Relaxed structures from a DFT study of these cases:
- (cyclopentadienyl)tris(dimethylamido)hafnium adsorbed on a full inhibitor layer of butanoic acid (bound by nPrCOOH + OH* → C4H7O2* + H2O; 5.0 per nm²) on amorphous HfO2 with 6.7 OH per nm²
- the reaction [C4H7O2]* + HfCp(NMe2)3 → NMe2* + [C4H7O2]Hf(C5H5)(NMe2)2* (HfCp(NMe2)3 = (cyclopentadienyl)tris(dimethylamido)hafnium) at a full inhibitor layer of butanoic acid (bound by nPrCOOH + OH* → C4H7O2* + H2O; 5.0 per nm²) on amorphous HfO2 with 6.7 OH per nm²
- the reaction O-H* + HfCp(NMe2)3 → O-Hf(C5H5)(NMe2)2* + HNMe2 (HfCp(NMe2)3 = (cyclopentadienyl)tris(dimethylamido)hafnium) at a full inhibitor layer of butanoic acid (bound by nPrCOOH + OH* → C4H7O2* + H2O; 5.0 per nm²) on amorphous HfO2 with 6.7 OH per nm²
- (cyclopentadienyl)tris(dimethylamido)hafnium adsorbed on a full inhibitor layer of butanoic acid (bound by nPrCOOH + OH* → C4H7O2* + H2O; 5.0 per nm²), less one molecule per cell, on amorphous HfO2 with 6.7 OH per nm²
- the reaction O-H* + HfCp(NMe2)3 → O-Hf(C5H5)(NMe2)2* + HNMe2 (HfCp(NMe2)3 = (cyclopentadienyl)tris(dimethylamido)hafnium) at a full inhibitor layer of butanoic acid (bound by nPrCOOH + OH* → C4H7O2* + H2O; 5.0 per nm²), less one molecule per cell, on amorphous HfO2 with 6.7 OH per nm²
- the reaction [C4H7O2]* + HfCp(NMe2)3 → NMe2* + [C4H7O2]Hf(C5H5)(NMe2)2* (HfCp(NMe2)3 = (cyclopentadienyl)tris(dimethylamido)hafnium) at a full inhibitor layer of butanoic acid (bound by nPrCOOH + OH* → C4H7O2* + H2O; 5.0 per nm²), less one molecule per cell, on amorphous HfO2 with 6.7 OH per nm²

They can include metastable forms and reference structures, such as a clean host or a free molecule. Learned potentials proposed many of the starting structures, and made any amorphous part.

A slab (C20H44Hf28O68), relaxed in r2SCAN+rVV10 with the first 49 atoms held:
160
Lattice="11.0452 0 0 -0.3012 10.8186 0 0 0 30" pbc="T T F"
H 3.936 6.808 6
O 4.147 7.473 6.655
H 0.503 1.544 7.021
H 2.618 3.776 7.005
O 1.034 0.885 7.479
O 1.971 3.436 7.627
H 6.892 8.544 7.691
O 1.544 9.102 7.87
O 9.528 8.735 8.066
Hf 3.057 7.979 8.209
H 4.377 10.627 8.22
O 2.018 6.307 8.3
O 4.565 9.685 8.312
O 6.901 8.257 8.61
Hf -0.088 9.996 8.559
O 10.165 4.413 8.75
Hf 2.333 1.742 8.914
O 4.261 1.958 8.916
Hf 1.026 4.792 8.981
H 6.879 6.044 8.958
O 9.872 0.572 9.287
O 6.962 5.309 9.578
O 7.571 2.533 9.751
Hf 8.725 8.243 9.782
O 1.72 0.124 9.932
Hf 5.617 9.168 10.042
O 1.548 3.061 10.13
Hf 8.717 4.309 10.109
O 3.958 7.954 10.117
Hf 5.618 2.347 10.356
O 9.403 6.454 10.389
O 10.53 9.066 10.431
O 5.564 0.263 10.567
Hf 8.797 1.012 10.78
O 7.66 9.826 10.836
O 0.983 5.385 10.872
O 5.046 4.194 10.951
O 6.887 7.56 10.973
O 9.74 2.813 11.216
Hf 6.206 5.764 11.69
O 1.466 8.172 11.661
Hf 0.733 10.249 11.7
Hf -0.152 6.857 11.828
Hf 0.517 3.438 11.92
O 7.726 4.499 11.956
O 4.279 2.079 12.061
O 6.846 1.814 12.203
Hf 3.387 7.977 12.179
O 5.192 9.052 12.168
O 10.008 0.198 12.227
O 1.032 1.513 12.374
O 4.177 6.128 12.37
O 10.275 5.022 12.576
O 2.795 10.179 12.578
Hf 5.217 0.318 12.687
Hf 4.034 3.949 12.798
O 9.375 8.124 12.753
Hf 7.355 8.698 12.782
O 2.068 4.087 13.22
O 6.793 6.843 13.456
Hf 7.504 3.146 13.561
O 5.791 4.293 13.602
O 6.673 10.443 13.61
O 0.42 9.914 13.701
O 0.363 6.866 13.867
Hf 10.778 1.07 13.987
O 8.855 1.722 14.225
O -0.044 3.149 14.235
O 2.941 8.12 14.248
O 4.343 0.194 14.609
Hf 10.226 5.137 14.556
Hf 10.072 8.601 14.708
Hf 2.197 10.076 14.686
O 8.295 4.685 14.794
O 6.472 1.887 14.876
O 3.826 2.935 14.878
O 7.909 8.714 14.892
O 1.588 1.219 15.133
H 5.817 4.692 15.072
Hf 1.855 3.355 15.167
Hf 7.943 0.201 15.314
O 9.627 10.529 15.343
O 3.259 5.423 15.432
Hf 7.428 6.631 15.388
Hf 1.777 6.872 15.386
O 9.469 6.813 15.53
H 5.233 8.431 15.746
O 0.755 5.071 15.816
O 0.803 8.607 15.82
Hf 4.869 1.623 15.909
O 6.02 5.097 15.982
O 5.552 7.585 16.078
O 5.791 10.579 16.558
O 2.785 10.002 16.832
Hf 4.449 5.983 16.878
O 8.147 1.682 16.959
O 2.858 7.31 17.214
O 2.037 3.233 17.305
H 2.795 8.275 17.337
O 7.651 9.877 17.45
O 6.104 2.431 17.494
C 7.373 2.444 17.591
O 7.703 6.666 17.556
H 0.199 10.038 17.637
C 6.431 10.054 17.566
O 3.699 1.118 17.715
C 3.038 0.047 17.763
H 8.377 4.252 17.94
H 0.513 0.914 18.073
O 3.655 4.502 18.161
C 2.66 3.724 18.278
C 0.369 10.724 18.469
C 7.99 3.426 18.55
O 5.77 6.282 18.612
C 6.997 6.599 18.594
H 4.625 9.64 18.612
H 9.888 2.438 18.709
C 5.687 9.745 18.827
C 1.833 10.585 18.924
H 7.197 3.836 19.181
H 6.04 8.791 19.214
H 9.415 10.499 19.234
H 2.001 9.556 19.26
C 9.118 2.823 19.383
H 5.901 0.98 19.484
H 1.49 2.573 19.618
C 10.441 10.433 19.6
H 2.361 0.447 19.746
C 2.222 3.381 19.671
H 10.181 4.659 19.821
H 7.997 7.986 19.805
C 6.224 0.015 19.882
H 8.734 1.96 19.935
H 8.623 6.374 19.911
C 7.685 6.936 19.892
H 10.593 9.424 19.994
H 7.3 0.087 20.069
H 3.956 2.211 20.15
H 1.7 4.264 20.061
H 10.861 0.32 20.429
C 9.717 3.826 20.356
C 3.388 3.033 20.595
H 4.067 3.887 20.644
H 10.482 3.364 20.982
H 8.951 4.238 21.02
H 4.105 10.475 21.008
H 5.91 7.217 21.066
H 6.627 5.637 21.231
C 6.871 6.702 21.152
C 5.184 10.529 21.177
H 5.502 9.574 21.6
H 5.665 0.486 21.924
H 2.235 1.785 21.949
C 2.901 2.651 21.986
H 7.834 8.239 22.337
H 2.346 3.472 22.448
C 7.615 7.17 22.395
H 8.569 6.647 22.503
H 3.734 2.399 22.643
H 7.033 6.995 23.301

A slab (C31H67Hf29N3O68), relaxed in r2SCAN+rVV10 with the first 49 atoms held:
198
Lattice="11.0452 0 0 -0.3012 10.8186 0 0 0 35" pbc="T T F"
H 3.936 6.808 6
O 4.147 7.473 6.655
H 0.503 1.544 7.021
H 2.618 3.776 7.005
O 1.034 0.885 7.479
O 1.971 3.436 7.627
H 6.892 8.544 7.691
O 1.544 9.102 7.869
O 9.528 8.735 8.066
Hf 3.057 7.979 8.209
H 4.377 10.627 8.22
O 2.018 6.307 8.3
O 4.565 9.685 8.311
O 6.901 8.257 8.61
Hf -0.088 9.996 8.559
O 10.165 4.413 8.75
Hf 2.333 1.742 8.914
O 4.261 1.958 8.916
Hf 1.026 4.792 8.981
H 6.879 6.044 8.958
O 9.872 0.572 9.287
O 6.962 5.309 9.578
O 7.571 2.533 9.751
Hf 8.725 8.243 9.782
O 1.72 0.124 9.932
Hf 5.617 9.168 10.042
O 1.548 3.061 10.13
Hf 8.717 4.309 10.109
O 3.958 7.954 10.117
Hf 5.618 2.347 10.356
O 9.403 6.454 10.389
O 10.53 9.066 10.431
O 5.564 0.263 10.567
Hf 8.797 1.012 10.78
O 7.66 9.826 10.836
O 0.983 5.385 10.872
O 5.046 4.194 10.951
O 6.887 7.56 10.973
O 9.74 2.813 11.216
Hf 6.206 5.764 11.69
O 1.466 8.172 11.661
Hf 0.733 10.249 11.7
Hf -0.152 6.857 11.828
Hf 0.517 3.438 11.92
O 7.726 4.499 11.956
O 4.279 2.079 12.061
O 6.846 1.814 12.203
Hf 3.387 7.977 12.179
O 5.192 9.052 12.168
O 10.027 0.176 12.208
O 1.041 1.503 12.382
O 4.152 6.133 12.385
O 2.828 10.191 12.547
O 10.273 5.024 12.601
Hf 5.278 0.348 12.668
O 9.342 8.117 12.723
Hf 4.057 3.949 12.781
Hf 7.339 8.668 12.808
O 2.079 4.064 13.194
O 6.739 6.842 13.507
Hf 7.484 3.197 13.583
O 5.8 4.337 13.567
O 6.676 10.439 13.609
O 0.443 9.873 13.724
O 0.341 6.913 13.867
Hf 10.728 1.027 13.961
O 8.831 1.69 14.197
O -0.084 3.116 14.209
O 2.928 8.159 14.273
O 4.338 0.414 14.557
Hf 10.266 5.149 14.567
Hf 2.293 10.183 14.563
Hf 10.03 8.557 14.706
O 6.491 1.918 14.88
O 3.821 3.15 14.897
O 8.283 4.637 14.865
O 7.885 8.704 14.903
O 1.578 1.172 15.101
Hf 1.81 3.225 15.088
Hf 7.927 0.176 15.309
O 9.613 10.511 15.33
O 9.394 6.76 15.436
Hf 7.342 6.564 15.464
Hf 1.778 7.034 15.512
O 1.024 5.094 15.598
Hf 4.884 1.8 15.918
H 5.028 8.106 15.931
O 0.582 8.444 16.022
O 5.626 7.544 16.435
O 6.131 5.198 16.619
O 2.854 9.85 16.594
O 5.791 10.719 16.58
H 10.021 3.502 16.721
H 6.306 4.253 16.697
O 8.26 1.689 16.964
O 3.053 6.705 16.978
O 2.109 3.197 17.162
H 0.1 10.422 17.271
O 6.242 2.563 17.412
O 7.619 9.924 17.45
O 3.673 0.981 17.513
H 9.752 5.101 17.477
O 8.075 6.946 17.528
C 2.741 10.698 17.524
C 7.514 2.469 17.584
C 10.19 4.108 17.621
C 6.429 10.24 17.608
H 0.213 4.229 17.751
H 0.763 1.183 17.941
O 3.991 4.074 17.909
Hf 4.667 6.133 17.868
C 2.859 3.53 18.124
C 0.694 0.12 18.184
H 7.64 4.356 18.496
C 1.776 10.417 18.621
C 8.05 3.356 18.669
C 7.626 7.097 18.682
C 9.552 3.407 18.803
H 1.713 9.335 18.764
H 4.701 10.247 18.848
H 9.71 0.123 18.895
H 9.953 2.397 18.907
O 6.41 6.93 19.018
C 5.78 10.201 18.958
H 1.679 6.645 19.142
H 9.55 7.709 19.263
C 10.403 10.685 19.261
H 6.095 1.475 19.389
H 1.469 2.603 19.376
H 0.201 5.699 19.377
H 6.047 9.258 19.434
H 2.396 0.082 19.546
C 2.362 3.222 19.488
H 10.391 9.625 19.518
H 7.651 0.691 19.627
H 7.577 2.999 19.587
H 9.801 3.942 19.724
O 4.005 6.208 19.747
C 6.574 0.582 19.789
C 8.628 7.425 19.766
H 3.894 1.758 19.896
C 0.901 6.39 19.865
H 2.048 4.176 19.959
H 0.326 7.304 20.082
H 10.908 0.432 20.177
H 5.858 4.472 20.235
H 3.805 9.117 20.164
H 8.119 9.443 20.242
H 8.841 6.484 20.293
C 3.356 2.546 20.429
H 4.105 3.274 20.751
C 8.204 8.492 20.768
H 7.466 4.853 20.896
C 6.409 4.704 21.144
N 1.472 5.805 21.059
H 6.023 6.638 21.084
H 7.205 8.26 21.147
H 1.316 8.834 21.076
C 3.53 8.887 21.177
C 6.299 0.516 21.282
H 1.872 1.24 21.314
H 10.814 4.61 21.386
H 5.24 0.375 21.496
C 2.62 1.971 21.631
Hf 3.38 6.419 21.626
H 10.17 8.902 21.598
C 2.219 8.718 21.655
H 6.616 1.449 21.756
H 6.348 3.857 21.827
N 5.845 5.903 21.772
H 6.548 10.524 21.761
C 0.438 5.299 21.927
C 9.166 8.644 21.938
H 2.104 2.763 22.177
C 4.418 8.621 22.246
H 5.492 8.694 22.204
H 3.298 1.466 22.32
H 10.841 6.098 22.341
H 9.246 7.72 22.514
H 8.836 9.435 22.615
H 4.73 3.651 22.812
H 0.871 4.751 22.762
H 7.664 6.238 22.827
C 6.583 6.193 23.007
C 2.29 8.361 23.019
N 3.366 5.173 23.337
H 6.255 7.136 23.438
C 3.648 8.3 23.388
C 4.16 4.012 23.664
H 6.391 5.404 23.731
H 1.44 8.169 23.656
H 3.529 3.177 24.002
H 1.844 6.264 24.333
H 4.031 8.034 24.362
H 4.862 4.208 24.494
C 2.552 5.458 24.506
H 1.964 4.574 24.807
H 3.172 5.73 25.378

A slab (C29H60Hf29N2O68), relaxed in r2SCAN+rVV10 with the first 49 atoms held:
188
Lattice="11.0452 0 0 -0.3012 10.8186 0 0 0 35" pbc="T T F"
H 3.936 6.808 6
O 4.147 7.473 6.655
H 0.503 1.544 7.021
H 2.618 3.776 7.005
O 1.034 0.885 7.479
O 1.971 3.436 7.627
H 6.892 8.544 7.691
O 1.544 9.102 7.869
O 9.528 8.735 8.066
Hf 3.057 7.979 8.209
H 4.377 10.627 8.22
O 2.018 6.307 8.3
O 4.565 9.685 8.311
O 6.901 8.257 8.61
Hf -0.088 9.996 8.559
O 10.165 4.413 8.75
Hf 2.333 1.742 8.914
O 4.261 1.958 8.916
Hf 1.026 4.792 8.981
H 6.879 6.044 8.958
O 9.872 0.572 9.287
O 6.962 5.309 9.578
O 7.571 2.533 9.751
Hf 8.725 8.243 9.782
O 1.72 0.124 9.932
Hf 5.617 9.168 10.042
O 1.548 3.061 10.13
Hf 8.717 4.309 10.109
O 3.958 7.954 10.117
Hf 5.618 2.347 10.356
O 9.403 6.454 10.389
O 10.53 9.066 10.431
O 5.564 0.263 10.567
Hf 8.797 1.012 10.78
O 7.66 9.826 10.836
O 0.983 5.385 10.872
O 5.046 4.194 10.951
O 6.887 7.56 10.973
O 9.74 2.813 11.216
Hf 6.206 5.764 11.69
O 1.466 8.172 11.661
Hf 0.733 10.249 11.7
Hf -0.152 6.857 11.828
Hf 0.517 3.438 11.92
O 7.726 4.499 11.956
O 4.279 2.079 12.061
O 6.846 1.814 12.203
Hf 3.387 7.977 12.179
O 5.192 9.052 12.168
O 10.018 0.182 12.213
O 1.036 1.507 12.383
O 4.149 6.129 12.384
O 10.272 5.015 12.593
O 2.817 10.19 12.557
Hf 5.268 0.342 12.67
O 9.346 8.123 12.719
Hf 4.051 3.948 12.785
Hf 7.337 8.675 12.803
O 2.075 4.059 13.228
O 6.746 6.844 13.5
Hf 7.476 3.195 13.583
O 5.793 4.33 13.566
O 6.671 10.441 13.618
O 0.434 9.884 13.715
O 0.347 6.896 13.848
Hf 10.729 1.036 13.966
O 8.83 1.706 14.209
O -0.079 3.115 14.231
O 2.932 8.152 14.256
O 4.333 0.372 14.564
Hf 10.267 5.135 14.56
Hf 2.27 10.158 14.591
Hf 10.029 8.575 14.689
O 6.482 1.917 14.889
O 3.819 3.134 14.927
O 8.293 4.643 14.861
O 7.894 8.703 14.892
O 1.576 1.172 15.121
Hf 1.811 3.228 15.136
Hf 7.926 0.195 15.317
O 9.611 10.52 15.328
O 9.428 6.769 15.427
Hf 7.379 6.582 15.451
Hf 1.76 7.024 15.467
O 0.988 5.083 15.64
Hf 4.871 1.755 15.919
H 5.088 8.172 15.929
O 0.63 8.499 15.958
O 5.669 7.598 16.441
O 6.117 5.22 16.516
H 6.29 4.275 16.576
O 2.851 9.844 16.628
O 5.796 10.68 16.595
H 10.012 3.478 16.88
O 3.072 6.711 16.872
O 8.2 1.713 17
O 2.167 3.217 17.226
O 6.163 2.543 17.442
O 7.671 9.924 17.396
O 3.689 0.966 17.549
O 8.13 6.927 17.515
H 0.161 10.187 17.469
C 7.434 2.466 17.633
C 6.472 10.184 17.592
C 2.781 10.671 17.579
H 9.82 5.053 17.688
C 10.183 4.028 17.814
Hf 4.688 6.204 17.778
H 0.208 4.07 17.985
O 3.995 4.206 17.988
H 0.724 0.986 18.098
C 2.932 3.537 18.18
C 0.452 10.742 18.361
H 7.605 4.367 18.501
C 7.949 3.354 18.733
C 7.675 6.891 18.678
C 1.895 10.346 18.734
C 9.449 3.323 18.941
H 1.938 9.268 18.912
H 4.79 10.124 18.907
H 9.789 2.286 19.021
O 6.464 6.67 18.973
C 5.876 10.069 18.961
H 9.506 10.637 19.166
H 9.593 7.389 19.416
H 6.153 9.099 19.377
H 6.278 1.322 19.475
H 1.763 2.365 19.485
H 1.362 6.513 19.526
C 10.529 10.443 19.492
H 2.521 0.066 19.627
H 7.818 0.486 19.586
C 2.573 3.094 19.556
H 7.399 3.07 19.636
O 3.963 6.645 19.602
C 6.751 0.402 19.813
C 8.637 7.066 19.825
H 10.584 9.388 19.774
H 4.184 1.702 19.859
H 9.679 3.803 19.897
H 0.163 5.295 19.968
H 2.189 3.983 20.086
H 8.786 6.066 20.257
H -0.006 0.222 20.385
C 3.744 2.557 20.377
H 4.514 3.328 20.434
C 0.806 6.089 20.37
H 8.098 9.021 20.493
H 3.91 9.595 20.728
H 6.2 5.223 20.815
H 0.141 6.868 20.769
C 8.13 8.011 20.908
H 7.101 7.733 21.157
C 6.57 0.289 21.317
H 1.361 8.979 21.258
N 1.702 5.579 21.387
Hf 3.49 6.592 21.457
H 5.522 0.284 21.606
C 3.555 9.1 21.616
H 2.547 1.362 21.744
H 6.731 10.203 21.713
H 7.043 1.144 21.807
C 3.291 2.164 21.775
H 6.193 3.804 21.891
C 6.084 4.901 21.852
C 2.21 8.767 21.891
H 10.003 8.353 21.964
H 0.431 4.05 22.096
C 8.986 8.009 22.167
H 2.847 3.019 22.285
H 4.126 1.809 22.381
N 4.805 5.321 22.384
H 6.923 5.323 22.431
C 0.964 4.948 22.451
H 9.054 7.004 22.593
C 4.352 8.628 22.685
H 5.423 8.721 22.779
H 0.204 5.62 22.886
H 8.565 8.669 22.929
C 2.173 8.099 23.138
H 1.626 4.633 23.261
H 1.288 7.709 23.618
C 3.491 8.016 23.628
C 4.672 4.908 23.764
H 4.768 3.817 23.864
H 3.695 5.184 24.171
H 5.442 5.365 24.408
H 3.799 7.558 24.555
